Relaxed structures from a DFT study of the gas-phase ligand exchange MoF5 + Al(CH3)2Cl → MoClF4 + Al(CH3)2F

They can include metastable forms and fragments. Learned potentials proposed many of the starting structures.

The products' complex (1 Al, 2 C, 1 Cl, 5 F, 6 H and 1 Mo atoms, doublet), relaxed in ωB97X-D3(BJ):
16
pbc="F F F"
Mo 0.259 0.507 2.241
F -0.651 1.975 1.711
F 0.961 -1.157 2.245
F -0.767 0.238 3.733
F 1.126 0.636 0.36
F -1.045 -0.404 0.823
Al -0.128 -0.197 -0.771
C -0.987 1.175 -1.834
H -0.324 1.539 -2.638
H -1.274 2.045 -1.221
H -1.902 0.797 -2.32
C 0.598 -1.903 -1.328
H 1.383 -1.778 -2.093
H -0.18 -2.55 -1.77
H 1.043 -2.453 -0.482
Cl 1.888 1.532 3.344

The products' complex (1 Al, 2 C, 1 Cl, 5 F, 6 H and 1 Mo atoms, doublet), relaxed in ωB97X-V:
16
pbc="F F F"
Mo 0.257 0.505 2.207
F -0.64 1.982 1.678
F 0.977 -1.152 2.212
F -0.777 0.223 3.689
F 1.136 0.64 0.352
F -1.037 -0.397 0.835
Al -0.12 -0.191 -0.756
C -0.989 1.177 -1.82
H -0.329 1.545 -2.625
H -1.283 2.048 -1.21
H -1.903 0.794 -2.307
C 0.595 -1.906 -1.306
H 1.377 -1.791 -2.078
H -0.187 -2.553 -1.74
H 1.045 -2.455 -0.461
Cl 1.879 1.533 3.329

An intermediate (1 Al, 2 C, 1 Cl, 5 F, 6 H and 1 Mo atoms, doublet), relaxed in ωB97X-D3(BJ):
16
pbc="F F F"
Mo -1.063 -0.493 2.032
F -2.782 -1.115 2.206
F -1.567 1.24 1.901
F -0.789 -0.503 3.839
F -0.366 -2.13 1.705
F -1.196 -0.419 -0.032
Al 0.385 0.178 -0.722
C 0.14 1.994 -1.344
H 1.108 2.498 -1.503
H -0.431 2.595 -0.617
H -0.405 2.027 -2.303
C 1.303 -1.318 -1.536
H 2.367 -1.091 -1.714
H 0.86 -1.584 -2.511
H 1.257 -2.214 -0.895
Cl 1.178 0.335 1.493

An intermediate (1 Al, 2 C, 1 Cl, 5 F, 6 H and 1 Mo atoms, doublet), relaxed in ωB97X-V:
16
pbc="F F F"
Mo -1.068 -0.498 2.065
F -2.785 -1.119 2.234
F -1.569 1.233 1.934
F -0.802 -0.51 3.872
F -0.371 -2.132 1.734
F -1.177 -0.413 -0.004
Al 0.393 0.184 -0.736
C 0.138 1.998 -1.367
H 1.104 2.506 -1.539
H -0.43 2.605 -0.641
H -0.414 2.021 -2.324
C 1.305 -1.318 -1.553
H 2.37 -1.092 -1.741
H 0.855 -1.586 -2.525
H 1.266 -2.215 -0.911
Cl 1.185 0.336 1.504

The reactants' complex (1 Al, 2 C, 1 Cl, 5 F, 6 H and 1 Mo atoms, doublet), relaxed in ωB97X-D3(BJ):
16
pbc="F F F"
Mo 0.556 1.729 -0.675
F -0.067 2.571 -2.164
F -0.309 3.052 0.319
F 2.244 2.182 -0.206
F 1.114 0.526 1.093
F 1.005 0.294 -1.802
Al 0.039 -0.816 1.159
C 0.553 -2.411 0.223
H -0.309 -3.078 0.061
H 1.296 -2.978 0.807
H 0.999 -2.171 -0.755
C -1.214 0.574 -0.217
H -1.718 0.811 0.732
H -1.275 -0.501 -0.493
H -1.829 1.038 -1.007
Cl -1.085 -0.822 2.923

The reactants' complex (1 Al, 2 C, 1 Cl, 5 F, 6 H and 1 Mo atoms, doublet), relaxed in ωB97X-V:
16
pbc="F F F"
Mo 0.524 1.793 -0.734
F -0.086 2.614 -2.234
F -0.312 3.145 0.251
F 2.198 2.189 -0.166
F 1.024 0.503 1.069
F 1.032 0.348 -1.824
Al 0.072 -0.908 1.248
C 0.566 -2.474 0.252
H -0.298 -3.139 0.087
H 1.325 -3.058 0.8
H 0.991 -2.197 -0.727
C -1.214 0.64 -0.257
H -1.635 0.851 0.741
H -1.16 -0.444 -0.505
H -1.945 1.028 -0.99
Cl -1.081 -0.891 2.987
